Relaxed structures: I4/mmm WSi2(001) on Cc Cu2SiS3(010)

11 cells of WSi2(001) on 3 of Cu2SiS3(010), with [120] along [101]; the film is strained by +3.3% and −3.9% in the plane and +0.2% along its normal. The learned potential PET-MAD placed the film on the substrate, for up to three pairs of terminations. DFT then relaxed up to 6 Å on each side of the interface, with the rest of the substrate held and the rest of the film rigid, and the same atoms of each slab alone.

The interface (48 Cu, 72 S, 90 Si and 33 W atoms), relaxed in r2SCAN+rVV10:
243
Lattice="4.2906 5.9656 0 -14.5086 5.9656 0 0 0 46.08" pbc="T T F"
S 0.128 2.326 6.577
S -8.114 8.292 6.577
S -1.847 8.292 6.577
S -10.439 5.192 6.709
S -4.173 5.192 6.709
S 2.093 5.192 6.709
Si -4.512 3.282 7.424
Si 1.754 3.282 7.424
Si -6.488 9.248 7.424
Cu -0.395 0.334 7.455
Cu -8.637 6.299 7.455
Cu -2.371 6.299 7.455
S -3.074 2.322 8.594
Cu -7.054 2.967 8.559
Cu -0.787 2.967 8.559
S -11.316 8.287 8.594
S -5.05 8.287 8.594
Cu -9.03 8.933 8.559
Cu -11.313 5.957 8.684
Cu -5.047 5.957 8.684
Cu 1.22 5.957 8.684
S -7.241 5.27 8.861
S -0.974 5.27 8.861
S -9.216 11.236 8.861
Cu -4.102 2.993 10.5
Si -14.412 6.096 10.55
Si -8.145 6.096 10.55
Si -1.879 6.096 10.55
Cu -12.345 8.959 10.5
Cu -6.078 8.959 10.5
S 0.008 2.228 10.587
S -8.235 8.194 10.587
S -1.968 8.194 10.587
S -10.24 5.309 10.656
S -3.974 5.309 10.656
S 2.293 5.309 10.656
S -7.11 5.3 12.345
S -0.844 5.3 12.345
S -9.086 11.265 12.345
S -3.135 2.234 12.438
Si -11.29 6.106 12.443
Si -5.024 6.106 12.443
Si 1.243 6.106 12.443
S -11.377 8.199 12.438
S -5.111 8.199 12.438
Cu -7.253 2.99 12.474
Cu -0.987 2.99 12.474
Cu -9.229 8.956 12.474
S -10.402 5.275 14.149
S -4.135 5.275 14.149
S 2.131 5.275 14.149
Cu -0.013 0.014 14.215
Cu -8.255 5.98 14.215
Cu -1.989 5.98 14.215
Cu -4.134 2.997 14.33
Cu 2.132 2.997 14.33
Cu -6.11 8.963 14.33
S -0.014 2.292 14.396
S -8.257 8.258 14.396
S -1.99 8.258 14.396
Si -7.169 3.124 16.102
Si -0.903 3.124 16.102
S -7.256 5.216 16.107
S -0.99 5.216 16.107
Cu -11.374 5.973 16.071
Cu -5.108 5.973 16.071
Cu 1.159 5.973 16.071
Si -9.145 9.089 16.102
S -9.232 11.182 16.107
S -2.989 2.317 16.2
S -11.231 8.283 16.2
S -4.965 8.283 16.2
S 0.144 2.317 17.878
S -8.098 8.283 17.878
S -1.832 8.283 17.878
Cu 0.001 0.007 18.008
Si -4.036 3.124 17.977
Si 2.231 3.124 17.977
S -10.389 5.216 17.971
S -4.123 5.216 17.971
S 2.143 5.216 17.971
Cu -8.241 5.973 18.008
Cu -1.975 5.973 18.008
Si -6.012 9.089 17.977
S -3.147 2.292 19.682
Cu -7.267 2.997 19.749
Cu -1.001 2.997 19.749
S -11.39 8.258 19.682
S -5.123 8.258 19.682
Cu -9.243 8.963 19.749
S -7.269 5.275 19.93
S -1.002 5.275 19.93
Cu -11.388 5.98 19.863
Cu -5.122 5.98 19.863
Cu 1.145 5.98 19.863
S -9.244 11.241 19.93
Si 0.085 0.141 21.635
S -0.002 2.234 21.64
Cu -4.12 2.99 21.604
Cu 2.146 2.99 21.604
Si -8.157 6.106 21.635
Si -1.891 6.106 21.635
S -8.244 8.199 21.64
S -1.978 8.199 21.64
Cu -6.096 8.956 21.604
S -10.243 5.3 21.734
S -3.977 5.3 21.734
S 2.289 5.3 21.734
S -7.135 5.304 23.432
S -0.852 5.345 23.421
S -11.264 8.142 23.378
S -9.097 11.286 23.436
S -3.147 2.246 23.527
Cu -1.053 3.07 23.453
Si -11.267 6.048 23.549
Si 1.268 6.124 23.542
S -5.123 8.175 23.526
Cu -9.173 9 23.544
Cu -2.992 8.952 23.52
Si -5.012 6.075 23.555
Cu 2.229 3.131 25.083
Cu -8.429 6.027 25.194
Cu -2.06 6.238 25.166
Cu 0.024 0.224 25.273
S 0.114 2.488 25.272
S -10.512 5.172 25.291
S -4.077 5.26 25.267
S 2.199 5.353 25.27
S -1.846 8.469 25.414
Cu -6.164 8.862 25.445
S -8.34 8.267 25.508
Cu -3.921 2.982 25.572
S -11.589 7.885 26.894
S -0.8 5.627 26.976
S -2.374 2.341 27.148
Si -7.214 3.077 27.137
Si -0.473 3.445 27.081
S -7.373 5.289 27.073
S -4.816 7.97 27.061
Si -9.648 8.789 27.089
S -9.623 11.01 27.166
Cu -5.033 5.37 27.48
Cu 1.588 5.755 27.65
Cu -11.678 5.467 27.786
Si 0.673 3.536 29.146
Si -12.25 7.296 29.13
Si -3.548 4.747 29.164
Si 3.639 5.322 29.157
Si -7.941 5.673 29.247
Si -0.851 6.177 29.191
Si -6.384 9.958 29.174
Si -2.162 2.037 29.298
Si -6.441 2.958 29.296
Si -4.963 7.552 29.259
Si -9.339 8.469 29.333
W 1.433 5.774 30.394
W 0.062 1.429 30.522
W -5.737 5.247 30.515
W -10.134 6.325 30.482
W -7.185 7.917 30.545
W -4.311 2.49 30.62
W -8.593 3.634 30.629
W -1.436 4.13 30.589
W -2.867 6.873 30.607
W -11.584 9.152 30.599
W -8.704 10.664 30.611
Si -2.113 1.958 31.844
Si 0.739 3.639 31.814
Si -3.595 4.685 31.798
Si 3.655 5.289 31.821
Si -7.928 5.786 31.828
Si -0.7 6.301 31.829
Si -12.268 6.884 31.777
Si -9.405 8.514 31.83
Si -6.523 10.127 31.785
Si -6.459 3.076 31.859
Si -5.028 7.404 31.852
Si 0.068 1.451 33.139
Si -4.293 2.527 33.142
Si -1.425 4.158 33.141
Si -5.756 5.244 33.135
Si 1.465 5.778 33.147
Si -10.109 6.331 33.114
Si -2.873 6.863 33.149
Si -7.226 7.963 33.133
Si -11.573 9.036 33.137
Si -8.692 10.669 33.124
Si -8.643 3.622 33.152
W -2.118 1.99 34.45
W -6.465 3.075 34.45
W 0.761 3.617 34.45
W -3.586 4.702 34.45
W 3.64 5.244 34.45
W -7.933 5.786 34.45
W -0.707 6.329 34.45
W -12.28 6.871 34.45
W -5.054 7.413 34.45
W -9.401 8.498 34.45
W -6.521 10.125 34.45
Si 0.056 1.445 35.742
Si -4.291 2.53 35.742
Si -8.638 3.615 35.742
Si -1.412 4.157 35.742
Si -5.759 5.242 35.742
Si 1.467 5.784 35.742
Si -10.106 6.326 35.742
Si -2.879 6.869 35.742
Si -7.226 7.953 35.742
Si -11.573 9.038 35.742
Si -8.694 10.665 35.742
Si -2.116 1.987 37.048
Si -6.463 3.071 37.048
Si 0.763 3.614 37.048
Si -3.584 4.698 37.048
Si 3.642 5.241 37.048
Si -7.931 5.783 37.048
Si -0.705 6.325 37.048
Si -12.278 6.868 37.048
Si -5.052 7.41 37.048
Si -9.399 8.495 37.048
Si -6.519 10.122 37.048
W 0.056 1.447 38.292
W -4.291 2.531 38.292
W -8.638 3.616 38.292
W -1.411 4.158 38.292
W -5.758 5.243 38.292
W 1.468 5.785 38.292
W -10.105 6.328 38.292
W -2.879 6.87 38.292
W -7.226 7.955 38.292
W -11.573 9.039 38.292
W -8.694 10.666 38.292
Si -2.115 1.988 39.589
Si -6.462 3.072 39.589
Si 0.764 3.615 39.589
Si -3.583 4.699 39.589
Si 3.643 5.242 39.589
Si -7.93 5.784 39.589
Si -0.704 6.326 39.589
Si -12.277 6.869 39.589
Si -5.051 7.411 39.589
Si -9.398 8.496 39.589
Si -6.519 10.123 39.589

The strained slab of I4/mmm WSi2(001) alone (66 Si and 33 W atoms), relaxed in r2SCAN+rVV10:
99
Lattice="4.2906 5.9656 0 -14.5086 5.9656 0 0 0 24" pbc="T T F"
Si -2.091 1.962 6.832
Si -6.437 3.047 6.832
Si 0.789 3.589 6.832
Si -3.558 4.674 6.831
Si 3.668 5.216 6.832
Si -7.905 5.758 6.832
Si -0.679 6.301 6.831
Si -12.252 6.843 6.832
Si -5.026 7.386 6.832
Si -9.373 8.47 6.832
Si -6.494 10.097 6.832
W 0.083 1.42 8.12
W -4.264 2.505 8.12
W -8.611 3.589 8.12
W -1.385 4.132 8.12
W -5.732 5.216 8.12
W 1.494 5.759 8.12
W -10.079 6.301 8.12
W -2.853 6.843 8.12
W -7.199 7.928 8.12
W -11.546 9.013 8.12
W -8.667 10.64 8.12
Si -2.091 1.962 9.376
Si -6.438 3.047 9.376
Si 0.789 3.589 9.376
Si -3.558 4.674 9.376
Si 3.668 5.216 9.376
Si -7.905 5.759 9.376
Si -0.679 6.301 9.376
Si -12.252 6.843 9.376
Si -5.026 7.386 9.376
Si -9.373 8.47 9.376
Si -6.494 10.097 9.376
Si 0.083 1.421 10.686
Si -4.264 2.505 10.686
Si -8.611 3.59 10.686
Si -1.385 4.132 10.686
Si -5.732 5.217 10.686
Si 1.494 5.759 10.686
Si -10.079 6.302 10.686
Si -2.853 6.844 10.686
Si -7.2 7.929 10.686
Si -11.547 9.013 10.686
Si -8.668 10.64 10.686
W -2.091 1.963 11.999
W -6.438 3.048 11.999
W 0.788 3.59 11.999
W -3.559 4.675 11.999
W 3.667 5.217 11.999
W -7.906 5.76 11.999
W -0.68 6.302 11.999
W -12.253 6.844 11.999
W -5.027 7.387 11.999
W -9.373 8.471 11.999
W -6.494 10.098 11.999
Si 0.083 1.419 13.29
Si -4.264 2.504 13.29
Si -8.611 3.588 13.29
Si -1.385 4.13 13.29
Si -5.731 5.215 13.29
Si 1.495 5.758 13.29
Si -10.078 6.3 13.29
Si -2.852 6.842 13.29
Si -7.199 7.927 13.29
Si -11.546 9.011 13.29
Si -8.667 10.639 13.29
Si -2.089 1.96 14.597
Si -6.436 3.045 14.597
Si 0.79 3.587 14.597
Si -3.557 4.672 14.597
Si 3.67 5.214 14.597
Si -7.904 5.756 14.597
Si -0.677 6.299 14.597
Si -12.251 6.841 14.597
Si -5.024 7.383 14.597
Si -9.371 8.468 14.597
Si -6.492 10.095 14.597
W 0.083 1.42 15.841
W -4.263 2.505 15.841
W -8.61 3.589 15.841
W -1.384 4.132 15.841
W -5.731 5.216 15.841
W 1.495 5.759 15.841
W -10.078 6.301 15.841
W -2.852 6.843 15.841
W -7.199 7.928 15.841
W -11.546 9.013 15.841
W -8.667 10.64 15.841
Si -2.088 1.961 17.138
Si -6.435 3.046 17.138
Si 0.791 3.588 17.138
Si -3.556 4.673 17.138
Si 3.67 5.215 17.138
Si -7.903 5.758 17.138
Si -0.677 6.3 17.138
Si -12.25 6.842 17.138
Si -5.024 7.385 17.138
Si -9.371 8.469 17.138
Si -6.492 10.096 17.138
